Relaxed structures from a DFT study of the Σ61 (650)[001] symmetric tilt grain boundary in diamond-cubic Si

They can include metastable forms and reference structures, such as a clean host or a free molecule. Learned potentials proposed many of the starting structures, and made any amorphous part.

One form of the boundary (Si200), relaxed in r2SCAN:
200
Lattice="5.4442 0 0 2.7221 21.2604 0 0 0 34.8183" pbc="T T T"
Si 4.826 19.157 0.033
Si 2.093 1.73 0.12
Si 3.448 21.072 0.081
Si 0.747 3.656 0.19
Si 2.115 5.577 0.296
Si 6.233 7.511 0.471
Si 2.112 9.455 0.76
Si 6.217 11.365 1.213
Si 2.136 13.255 1.598
Si 6.182 15.153 1.794
Si 7.556 17.064 1.912
Si 3.439 1.553 2.041
Si 6.164 18.975 1.98
Si 7.528 20.898 2.009
Si 4.807 3.463 2.079
Si 3.492 5.399 2.179
Si 4.851 7.325 2.334
Si 3.57 9.278 2.563
Si 4.855 11.201 3.132
Si 3.475 13.084 3.601
Si 4.859 14.984 3.786
Si 3.433 16.89 3.892
Si 4.794 18.828 3.923
Si 3.424 20.751 3.947
Si 2.073 1.405 3.959
Si 0.703 3.308 3.984
Si 2.073 5.207 4.017
Si 6.258 7.163 4.172
Si 2.184 9.102 4.365
Si 6.349 10.998 4.96
Si 2.176 12.884 5.678
Si 6.145 14.796 5.835
Si 3.404 1.271 5.892
Si 4.787 3.146 5.89
Si 3.388 4.986 5.9
Si 4.79 6.796 5.92
Si 7.498 16.769 5.865
Si 6.131 18.713 5.88
Si 7.501 20.633 5.881
Si 3.612 8.74 6.122
Si 5.444 10.062 6.856
Si 1.832 8.74 7.59
Si 2.04 1.271 7.82
Si 0.657 3.146 7.822
Si 2.056 4.986 7.812
Si 6.098 6.796 7.792
Si 3.39 16.769 7.847
Si 4.758 18.713 7.832
Si 3.388 20.633 7.831
Si 4.744 14.796 7.878
Si 3.268 12.884 8.034
Si 4.539 10.998 8.752
Si 3.261 9.102 9.347
Si 4.631 7.163 9.54
Si 4.741 3.308 9.728
Si 3.371 5.207 9.695
Si 3.371 1.405 9.753
Si 7.455 16.89 9.82
Si 6.094 18.828 9.789
Si 7.464 20.751 9.765
Si 6.029 14.984 9.926
Si 1.969 13.084 10.111
Si 6.033 11.201 10.58
Si 1.874 9.278 11.149
Si 6.037 7.325 11.379
Si 1.952 5.399 11.533
Si 0.637 3.463 11.633
Si 2.006 1.553 11.671
Si 4.725 18.975 11.732
Si 3.36 20.898 11.703
Si 3.332 17.064 11.801
Si 4.706 15.153 11.919
Si 3.308 13.255 12.114
Si 4.671 11.365 12.499
Si 3.332 9.455 12.952
Si 4.656 7.511 13.241
Si 3.329 5.577 13.416
Si 4.697 3.656 13.522
Si 3.352 1.73 13.592
Si 7.441 21.072 13.631
Si 6.063 19.157 13.679
Si 7.428 17.24 13.751
Si 6.046 15.328 13.876
Si 1.965 13.416 14.075
Si 6.048 11.51 14.403
Si 1.949 9.604 14.826
Si 6.051 7.68 15.123
Si 1.965 5.758 15.319
Si 0.612 3.836 15.438
Si 1.987 1.919 15.51
Si 0.624 0 15.561
Si 4.709 19.341 15.611
Si 3.334 17.424 15.683
Si 4.687 15.503 15.803
Si 3.329 13.58 15.998
Si 4.671 11.656 16.295
Si 3.326 9.751 16.718
Si 4.687 7.844 17.047
Si 3.324 5.932 17.245
Si 3.341 2.103 17.442
Si 4.706 4.021 17.371
Si 4.718 0.188 17.49
Si 6.074 19.531 17.529
Si 7.419 17.604 17.599
Si 6.052 15.683 17.705
Si 1.934 13.75 17.881
Si 6.055 11.806 18.169
Si 1.949 9.895 18.622
Si 6.03 8.006 19.008
Si 1.984 6.108 19.203
Si 0.61 4.197 19.321
Si 0.638 0.362 19.418
Si 2.002 2.285 19.389
Si 3.359 17.797 19.489
Si 4.728 19.707 19.45
Si 4.674 15.861 19.588
Si 3.315 13.935 19.743
Si 4.596 11.983 19.972
Si 3.311 10.059 20.542
Si 4.691 8.176 21.01
Si 3.307 6.277 21.195
Si 3.372 2.432 21.333
Si 4.733 4.371 21.302
Si 4.742 0.509 21.357
Si 6.094 16.054 21.426
Si 7.463 17.952 21.393
Si 6.093 19.856 21.368
Si 1.908 14.097 21.582
Si 5.983 12.158 21.774
Si 1.817 10.262 22.369
Si 5.99 8.376 23.087
Si 2.022 6.464 23.244
Si 0.666 0.627 23.291
Si 2.036 2.548 23.289
Si 0.668 4.491 23.274
Si 3.376 14.464 23.329
Si 4.779 16.274 23.309
Si 3.379 18.115 23.299
Si 4.762 19.989 23.301
Si 4.554 12.521 23.532
Si 2.722 11.198 24.265
Si 6.334 12.521 24.999
Si 4.778 0.627 25.24
Si 3.409 2.548 25.241
Si 2.068 14.464 25.201
Si 6.11 16.274 25.221
Si 7.51 18.115 25.231
Si 6.126 19.989 25.229
Si 4.776 4.491 25.256
Si 3.423 6.464 25.287
Si 4.898 8.376 25.443
Si 3.627 10.262 26.162
Si 4.906 12.158 26.757
Si 3.536 14.097 26.949
Si 4.795 16.054 27.105
Si 3.425 17.952 27.138
Si 0.702 0.509 27.174
Si 2.072 2.432 27.198
Si 0.711 4.371 27.229
Si 4.795 19.856 27.162
Si 2.137 6.277 27.335
Si 6.198 8.176 27.52
Si 2.133 10.059 27.989
Si 6.292 11.983 28.558
Si 2.129 13.935 28.788
Si 6.214 15.861 28.942
Si 7.529 17.797 29.042
Si 4.806 0.362 29.112
Si 3.442 2.285 29.141
Si 6.161 19.707 29.08
Si 4.834 4.197 29.21
Si 3.46 6.108 29.328
Si 4.858 8.006 29.523
Si 3.495 9.895 29.908
Si 4.834 11.806 30.362
Si 3.511 13.75 30.65
Si 4.837 15.683 30.825
Si 3.469 17.604 30.931
Si 0.726 0.188 31.04
Si 4.815 19.531 31.001
Si 2.104 2.103 31.088
Si 0.738 4.021 31.16
Si 2.12 5.932 31.286
Si 6.202 7.844 31.484
Si 2.118 9.751 31.813
Si 6.217 11.656 32.235
Si 2.115 13.58 32.533
Si 6.202 15.503 32.728
Si 7.554 17.424 32.847
Si 6.179 19.341 32.919
Si 4.82 0 32.97
Si 3.457 1.919 33.021
Si 4.832 3.836 33.092
Si 3.48 5.758 33.212
Si 4.837 7.68 33.407
Si 3.495 9.604 33.704
Si 4.84 11.51 34.127
Si 3.479 13.416 34.456
Si 4.842 15.328 34.654
Si 3.46 17.24 34.78

One form of the boundary (Si204), relaxed in r2SCAN:
204
Lattice="5.4442 0 0 2.7221 21.2604 0 0 0 35.5613" pbc="T T T"
Si 3.479 16.339 0.073
Si 7.582 18.262 0.295
Si 3.463 20.205 0.578
Si 4.867 0.902 0.818
Si 0.755 2.834 1.146
Si 4.837 4.745 1.419
Si 6.209 6.648 1.576
Si 4.809 8.544 1.678
Si 6.194 10.444 1.748
Si 4.802 12.343 1.81
Si 6.185 14.246 1.88
Si 4.837 16.166 1.995
Si 6.196 18.089 2.167
Si 4.891 20.038 2.4
Si 3.466 0.749 2.657
Si 2.135 2.679 3.047
Si 3.5 4.572 3.391
Si 2.094 6.464 3.558
Si 3.479 8.364 3.661
Si 2.073 10.261 3.726
Si 3.453 12.169 3.765
Si 2.075 14.073 3.819
Si 3.449 15.977 3.885
Si 7.587 17.916 4.029
Si 3.486 19.855 4.22
Si 4.946 0.567 4.428
Si 0.774 2.508 4.964
Si 4.834 4.393 5.405
Si 6.223 6.29 5.571
Si 4.789 8.187 5.667
Si 6.163 10.112 5.698
Si 4.779 12.022 5.727
Si 6.162 13.925 5.751
Si 4.787 15.824 5.792
Si 6.153 17.725 5.846
Si 4.913 19.694 6.025
Si 3.546 0.388 6.207
Si 2.272 2.294 6.784
Si 3.535 4.19 7.489
Si 2.058 6.1 7.636
Si 3.421 8.064 7.665
Si 2.042 9.995 7.679
Si 3.423 11.903 7.683
Si 2.039 13.792 7.697
Si 3.428 15.66 7.7
Si 7.474 17.5 7.717
Si 3.427 19.316 7.739
Si 4.982 0.004 7.945
Si 1.361 1.341 8.667
Si 3.185 0.004 9.39
Si 6.127 13.792 9.638
Si 4.738 15.66 9.635
Si 6.136 17.5 9.618
Si 4.74 19.316 9.595
Si 6.108 6.1 9.698
Si 4.746 8.064 9.67
Si 6.125 9.995 9.655
Si 4.743 11.903 9.652
Si 4.631 4.19 9.846
Si 0.45 2.294 10.551
Si 4.62 0.388 11.128
Si 3.253 19.694 11.31
Si 3.379 15.824 11.543
Si 7.458 17.725 11.488
Si 2.004 10.112 11.637
Si 3.387 12.022 11.608
Si 2.005 13.925 11.584
Si 3.377 8.187 11.667
Si 1.944 6.29 11.764
Si 3.332 4.393 11.93
Si 1.948 2.508 12.371
Si 3.22 0.567 12.907
Si 4.681 19.855 13.114
Si 6.023 17.916 13.305
Si 4.717 15.977 13.45
Si 6.091 14.073 13.516
Si 6.093 10.261 13.609
Si 4.713 12.169 13.569
Si 4.687 8.364 13.674
Si 6.073 6.464 13.777
Si 4.666 4.572 13.943
Si 0.587 2.679 14.288
Si 4.7 0.749 14.678
Si 3.276 20.038 14.934
Si 7.415 18.089 15.167
Si 3.33 16.166 15.34
Si 3.364 12.343 15.525
Si 1.981 14.246 15.455
Si 1.972 10.444 15.587
Si 3.357 8.544 15.656
Si 1.957 6.648 15.759
Si 3.33 4.745 15.916
Si 1.967 2.834 16.189
Si 3.3 0.902 16.517
Si 4.703 20.205 16.757
Si 6.028 18.262 17.039
Si 4.687 16.339 17.262
Si 6.068 14.432 17.393
Si 4.692 12.528 17.49
Si 4.692 8.733 17.625
Si 6.084 10.63 17.558
Si 6.068 6.829 17.722
Si 4.687 4.921 17.854
Si 0.584 2.999 18.076
Si 4.703 1.056 18.359
Si 3.3 20.358 18.598
Si 7.412 18.427 18.926
Si 3.33 16.516 19.199
Si 1.957 14.612 19.356
Si 1.972 10.816 19.528
Si 3.357 12.717 19.459
Si 3.364 8.918 19.591
Si 1.981 7.015 19.66
Si 3.33 5.095 19.776
Si 1.971 3.171 19.948
Si 3.276 1.223 20.181
Si 4.7 20.512 20.437
Si 6.031 18.582 20.827
Si 4.666 16.688 21.172
Si 6.073 14.797 21.338
Si 4.687 12.897 21.442
Si 4.713 9.091 21.546
Si 6.093 10.999 21.506
Si 6.091 7.188 21.599
Si 4.717 5.284 21.666
Si 0.579 3.344 21.81
Si 4.681 1.405 22.001
Si 3.22 20.694 22.208
Si 7.392 18.753 22.744
Si 3.332 16.867 23.186
Si 3.377 13.074 23.448
Si 1.944 14.97 23.351
Si 2.005 7.335 23.531
Si 3.387 9.238 23.508
Si 2.004 11.148 23.478
Si 2.013 3.536 23.627
Si 3.379 5.437 23.572
Si 3.253 1.567 23.805
Si 4.62 20.872 23.988
Si 5.894 18.967 24.565
Si 4.631 17.07 25.269
Si 4.746 13.197 25.446
Si 6.108 15.161 25.417
Si 4.74 1.945 25.52
Si 0.692 3.76 25.498
Si 4.738 5.601 25.48
Si 6.127 7.469 25.477
Si 4.743 9.357 25.463
Si 6.125 11.265 25.46
Si 3.185 21.256 25.726
Si 6.805 19.92 26.448
Si 4.982 21.256 27.17
Si 3.427 1.945 27.376
Si 2.03 3.76 27.398
Si 3.428 5.601 27.416
Si 2.039 7.469 27.419
Si 3.423 9.357 27.433
Si 2.042 11.265 27.436
Si 3.421 13.197 27.45
Si 2.058 15.161 27.479
Si 3.535 17.07 27.627
Si 7.716 18.967 28.331
Si 3.546 20.872 28.908
Si 4.913 1.567 29.091
Si 0.709 3.536 29.269
Si 4.787 5.437 29.324
Si 6.162 7.335 29.365
Si 4.779 9.238 29.389
Si 6.163 11.148 29.418
Si 4.789 13.074 29.448
Si 6.223 14.97 29.545
Si 4.834 16.867 29.71
Si 6.218 18.753 30.152
Si 4.946 20.694 30.688
Si 3.486 1.405 30.895
Si 2.143 3.344 31.086
Si 3.449 5.284 31.23
Si 2.075 7.188 31.297
Si 3.453 9.091 31.35
Si 2.073 10.999 31.39
Si 3.479 12.897 31.454
Si 2.094 14.797 31.558
Si 3.5 16.688 31.724
Si 7.58 18.582 32.069
Si 3.466 20.512 32.459
Si 4.891 1.223 32.715
Si 0.752 3.171 32.948
Si 4.837 5.095 33.12
Si 6.185 7.015 33.236
Si 4.802 8.918 33.305
Si 6.194 10.816 33.368
Si 4.809 12.717 33.437
Si 6.209 14.612 33.54
Si 4.837 16.516 33.697
Si 6.199 18.427 33.97
Si 4.867 20.358 34.298
Si 3.463 1.056 34.537
Si 2.138 2.999 34.82
Si 3.479 4.921 35.042
Si 2.098 6.829 35.174
Si 3.474 8.733 35.271
Si 2.083 10.63 35.338
Si 3.474 12.528 35.406
Si 2.098 14.432 35.503

One form of the boundary (Si196), relaxed in r2SCAN:
196
Lattice="5.4442 0 0 2.7221 21.2604 0 0 0 34.4476" pbc="T T T"
Si 3.265 16.282 0.023
Si 7.361 18.216 0.242
Si 3.24 20.129 0.637
Si 4.59 0.754 1.043
Si 0.523 2.647 1.331
Si 4.594 4.554 1.512
Si 5.992 6.472 1.612
Si 4.655 8.41 1.658
Si 6.043 10.329 1.699
Si 4.698 12.257 1.73
Si 6.035 14.192 1.809
Si 4.64 16.096 1.897
Si 5.919 18.036 2.073
Si 4.604 19.959 2.532
Si 3.222 0.579 3.002
Si 1.815 2.449 3.329
Si 3.239 4.367 3.474
Si 1.917 6.322 3.548
Si 3.319 8.246 3.598
Si 1.982 10.188 3.612
Si 3.364 12.103 3.641
Si 2.021 14.024 3.666
Si 3.314 15.972 3.8
Si 7.307 17.846 3.889
Si 3.115 19.735 4.33
Si 4.447 0.287 5.041
Si 0.44 2.241 5.345
Si 4.597 4.229 5.442
Si 6.027 6.166 5.509
Si 4.711 8.138 5.521
Si 6.093 10.069 5.541
Si 4.758 11.999 5.539
Si 6.152 13.885 5.564
Si 4.818 15.774 5.589
Si 6.039 17.743 5.811
Si 4.246 19.256 6.275
Si 5.501 21.184 6.937
Si 2.442 17.872 7.271
Si 1.794 2.098 7.375
Si 1.989 6.112 7.449
Si 2.052 10.059 7.446
Si 2.108 13.92 7.444
Si 3.495 15.812 7.448
Si 3.287 4.083 7.453
Si 3.368 8.087 7.458
Si 3.433 11.99 7.458
Si 6.495 17.994 9.115
Si 5.785 20.243 9.099
Si 5.009 16.055 9.209
Si 4.842 12.098 9.341
Si 6.219 14.039 9.325
Si 4.721 4.2 9.436
Si 6.097 6.186 9.402
Si 4.779 8.174 9.369
Si 6.154 10.131 9.366
Si 0.612 2.198 9.562
Si 4.8 0.233 10.236
Si 3.8 19.929 10.542
Si 2.427 17.999 10.951
Si 3.64 16.033 11.097
Si 3.492 12.175 11.243
Si 2.21 14.137 11.174
Si 2.068 6.337 11.335
Si 3.439 8.288 11.302
Si 2.114 10.245 11.263
Si 3.426 4.386 11.438
Si 2.057 2.444 11.605
Si 3.552 0.66 12.177
Si 4.978 20.019 12.553
Si 6.372 18.138 12.778
Si 4.998 16.211 12.974
Si 4.891 12.347 13.131
Si 6.291 14.264 13.078
Si 4.838 8.462 13.214
Si 6.211 10.397 13.181
Si 6.187 6.518 13.287
Si 4.818 4.585 13.395
Si 0.804 2.707 13.626
Si 4.917 0.832 14.069
Si 3.55 20.179 14.413
Si 7.664 18.268 14.713
Si 3.587 16.36 14.86
Si 3.531 12.502 15.047
Si 2.206 14.439 14.98
Si 3.491 8.64 15.137
Si 2.147 10.577 15.09
Si 2.132 6.71 15.204
Si 3.512 4.796 15.354
Si 2.17 2.877 15.561
Si 3.543 0.986 15.963
Si 4.926 20.343 16.325
Si 6.288 18.438 16.616
Si 4.917 16.527 16.793
Si 6.276 14.61 16.896
Si 6.222 10.751 17.003
Si 4.888 12.688 16.963
Si 6.23 6.906 17.121
Si 4.855 8.823 17.054
Si 4.902 4.978 17.247
Si 0.805 3.045 17.466
Si 4.926 1.132 17.86
Si 3.576 20.506 18.267
Si 7.644 18.613 18.555
Si 3.572 16.706 18.736
Si 2.174 14.789 18.836
Si 2.123 10.932 18.923
Si 3.512 12.851 18.882
Si 2.132 7.069 19.033
Si 3.469 9.003 18.954
Si 3.526 5.165 19.121
Si 2.247 3.225 19.297
Si 3.562 1.301 19.755
Si 4.945 20.682 20.226
Si 6.352 18.812 20.553
Si 4.928 16.893 20.698
Si 6.184 11.073 20.836
Si 4.847 13.015 20.822
Si 6.249 14.939 20.772
Si 6.145 7.237 20.89
Si 4.803 9.157 20.865
Si 4.853 5.288 21.024
Si 0.86 3.415 21.113
Si 5.051 1.525 21.554
Si 3.719 20.973 22.265
Si 7.726 19.019 22.568
Si 3.455 13.123 22.745
Si 2.14 15.094 22.733
Si 3.569 17.031 22.666
Si 3.348 5.486 22.813
Si 2.014 7.376 22.787
Si 3.408 9.262 22.763
Si 2.073 11.192 22.765
Si 2.127 3.518 23.035
Si 3.92 2.004 23.499
Si 2.666 0.077 24.161
Si 5.725 3.388 24.494
Si 6.372 19.163 24.599
Si 4.671 5.449 24.672
Si 6.058 7.34 24.667
Si 4.733 9.271 24.682
Si 6.114 11.201 24.67
Si 4.798 13.173 24.682
Si 6.177 15.148 24.673
Si 4.879 17.178 24.676
Si 2.381 1.017 26.323
Si 1.671 3.267 26.338
Si 3.157 5.206 26.433
Si 1.947 7.222 26.549
Si 3.325 9.162 26.564
Si 2.013 11.129 26.589
Si 3.387 13.087 26.593
Si 2.069 15.074 26.626
Si 3.445 17.06 26.659
Si 7.554 19.063 26.786
Si 3.367 21.027 27.46
Si 4.366 1.332 27.766
Si 5.739 3.261 28.175
Si 4.527 5.227 28.321
Si 5.957 7.123 28.398
Si 4.675 9.086 28.467
Si 6.053 11.016 28.487
Si 4.728 12.973 28.526
Si 6.099 14.924 28.558
Si 4.74 16.875 28.662
Si 6.109 18.817 28.828
Si 4.614 20.601 29.401
Si 3.189 1.241 29.776
Si 1.794 3.122 30.002
Si 3.168 5.05 30.198
Si 1.876 6.996 30.302
Si 3.276 8.914 30.355
Si 1.956 10.864 30.405
Si 3.328 12.798 30.437
Si 1.98 14.742 30.51
Si 3.348 16.675 30.619
Si 7.362 18.554 30.85
Si 3.25 20.428 31.293
Si 4.616 1.081 31.637
Si 0.502 2.993 31.937
Si 4.579 4.9 32.084
Si 5.96 6.821 32.204
Si 4.636 8.758 32.271
Si 6.02 10.683 32.314
Si 4.675 12.62 32.361
Si 6.034 14.55 32.428
Si 4.655 16.465 32.578
Si 5.996 18.384 32.785
Si 4.623 20.274 33.187
Si 3.241 0.918 33.549
Si 1.879 2.822 33.84
Si 3.249 4.733 34.017
Si 1.89 6.651 34.12
Si 3.279 8.572 34.187
Si 1.945 10.509 34.226
Si 3.312 12.438 34.278
Si 1.936 14.355 34.345

The cleaved cell (Si200, net moment 0.4 μB), relaxed in r2SCAN:
200
Lattice="5.4442 0 0 2.7221 21.2604 0 0 0 47.8183" pbc="T T F"
Si 2.115 10.685 6.755
Si 3.153 5.091 6.931
Si 3.195 1.171 7.293
Si 4.034 9.386 7.337
Si 4.351 7.087 7.493
Si 5.907 18.491 7.528
Si 4.286 3.204 7.806
Si 5.994 14.513 7.805
Si 7.005 20.496 8.091
Si 1.855 12.526 8.259
Si 7.015 16.553 8.333
Si 5.811 10.543 8.512
Si 2.107 8.908 8.836
Si 2.04 5.08 9.047
Si 6.153 7.01 8.952
Si 0.658 3.197 9.246
Si 1.98 1.256 9.321
Si 3.369 20.589 9.516
Si 4.711 18.654 9.57
Si 3.414 16.683 9.734
Si 4.73 14.717 9.821
Si 3.31 12.81 10.13
Si 4.702 10.944 10.549
Si 3.359 9.062 10.802
Si 4.743 7.16 10.888
Si 3.353 5.258 11.007
Si 4.703 3.335 11.172
Si 3.32 1.419 11.274
Si 7.403 20.753 11.43
Si 6.05 18.814 11.514
Si 7.41 16.871 11.642
Si 6.038 14.941 11.809
Si 2 13.06 12.076
Si 6.107 11.151 12.388
Si 1.965 9.213 12.66
Si 6.067 7.299 12.831
Si 2.004 5.402 12.956
Si 0.624 3.498 13.107
Si 1.987 1.581 13.222
Si 3.342 20.922 13.345
Si 4.698 18.989 13.449
Si 3.331 17.064 13.583
Si 4.703 15.148 13.749
Si 3.354 13.233 13.988
Si 4.696 11.311 14.248
Si 3.359 9.388 14.531
Si 4.702 7.468 14.748
Si 3.334 5.565 14.908
Si 4.716 3.666 15.045
Si 3.339 1.758 15.159
Si 7.425 21.097 15.269
Si 6.055 19.177 15.375
Si 7.417 17.255 15.501
Si 6.065 15.33 15.663
Si 1.965 13.4 15.872
Si 6.074 11.468 16.127
Si 1.977 9.55 16.427
Si 6.06 7.642 16.679
Si 1.992 5.74 16.855
Si 0.614 3.839 16.995
Si 1.996 1.934 17.103
Si 0.62 0.023 17.196
Si 4.705 19.363 17.298
Si 3.344 17.438 17.407
Si 4.682 15.505 17.552
Si 3.347 13.566 17.755
Si 4.682 11.625 17.995
Si 3.337 9.71 18.341
Si 4.708 7.813 18.63
Si 3.329 5.917 18.817
Si 4.721 4.02 18.953
Si 4.724 0.206 19.133
Si 3.342 2.114 19.051
Si 6.079 19.549 19.206
Si 7.417 17.617 19.304
Si 6.065 15.685 19.428
Si 1.935 13.739 19.607
Si 6.066 11.783 19.859
Si 1.964 9.866 20.257
Si 6.037 7.982 20.615
Si 2 6.095 20.8
Si 0.614 4.196 20.925
Si 2.013 2.293 21.011
Si 0.643 0.376 21.064
Si 4.732 19.721 21.121
Si 3.369 17.807 21.178
Si 4.675 15.863 21.292
Si 3.328 13.927 21.45
Si 4.603 11.966 21.653
Si 3.317 10.036 22.188
Si 4.704 8.158 22.636
Si 3.312 6.267 22.814
Si 4.745 4.37 22.922
Si 4.75 0.52 23.005
Si 3.377 2.439 22.966
Si 6.101 19.867 23.034
Si 6.106 16.056 23.114
Si 7.468 17.961 23.072
Si 1.911 14.092 23.272
Si 5.992 12.145 23.449
Si 1.829 10.246 24.026
Si 5.997 8.362 24.729
Si 0.672 0.637 24.942
Si 2.045 2.554 24.931
Si 0.672 4.492 24.911
Si 2.033 6.457 24.88
Si 3.389 14.461 25.007
Si 4.784 16.277 24.988
Si 3.389 18.122 24.97
Si 4.769 19.999 24.963
Si 4.561 12.513 25.202
Si 2.731 11.184 25.927
Si 6.348 12.513 26.661
Si 4.786 0.637 26.893
Si 3.413 2.555 26.889
Si 4.785 4.493 26.904
Si 3.425 6.46 26.942
Si 2.076 14.459 26.87
Si 6.124 16.275 26.889
Si 7.517 18.122 26.895
Si 6.135 19.998 26.888
Si 4.905 8.365 27.104
Si 3.636 10.25 27.826
Si 4.917 12.146 28.414
Si 3.554 14.09 28.605
Si 0.708 0.519 28.829
Si 4.804 16.054 28.765
Si 3.439 17.958 28.793
Si 4.803 19.866 28.817
Si 2.079 2.44 28.852
Si 0.713 4.373 28.888
Si 2.143 6.272 29.004
Si 6.199 8.165 29.195
Si 2.143 10.042 29.658
Si 6.305 11.969 30.212
Si 2.141 13.927 30.433
Si 6.238 15.86 30.589
Si 7.544 17.805 30.693
Si 6.175 19.717 30.729
Si 4.814 0.374 30.77
Si 3.443 2.296 30.802
Si 4.837 4.203 30.876
Si 3.455 6.102 31.013
Si 4.862 7.989 31.211
Si 3.496 9.873 31.587
Si 4.843 11.786 32.009
Si 3.532 13.74 32.282
Si 4.854 15.68 32.462
Si 3.5 17.61 32.568
Si 0.739 0.204 32.696
Si 2.098 2.123 32.748
Si 4.837 19.546 32.652
Si 0.722 4.034 32.841
Si 2.119 5.926 32.987
Si 6.192 7.819 33.188
Si 2.119 9.715 33.497
Si 6.229 11.626 33.874
Si 2.13 13.559 34.149
Si 6.244 15.5 34.343
Si 7.603 17.426 34.486
Si 6.241 19.36 34.545
Si 4.849 0.039 34.635
Si 3.454 1.945 34.677
Si 4.8 3.862 34.776
Si 3.425 5.766 34.962
Si 4.825 7.647 35.123
Si 3.482 9.543 35.399
Si 4.837 11.456 35.742
Si 3.52 13.379 36.041
Si 4.898 15.3 36.276
Si 3.54 17.253 36.404
Si 4.882 19.198 36.461
Si 2.113 1.794 36.622
Si 3.501 21.115 36.56
Si 0.701 3.694 36.703
Si 2.025 5.607 36.885
Si 6.087 7.507 37.108
Si 2.105 9.358 37.28
Si 6.225 11.248 37.604
Si 2.23 13.097 38.002
Si 6.399 15.107 38.157
Si 2.217 17.101 38.348
Si 6.288 19.036 38.385
Si 3.55 1.604 38.52
Si 7.653 20.961 38.523
Si 4.775 3.595 38.643
Si 3.266 5.38 38.865
Si 4.583 7.314 39.009
Si 3.253 9.256 39.314
Si 5.064 10.785 39.582
Si 4.576 15.054 39.572
Si 3.81 12.869 39.781
Si 4.468 18.947 39.809
Si 1.788 1.491 40.013
Si 1.077 3.693 40.193
Si 0.972 7.41 40.407
Si 3.406 16.934 40.405
Si 3.298 20.828 40.65
Si 1.418 9.613 40.868
Si 2.275 5.517 41.063
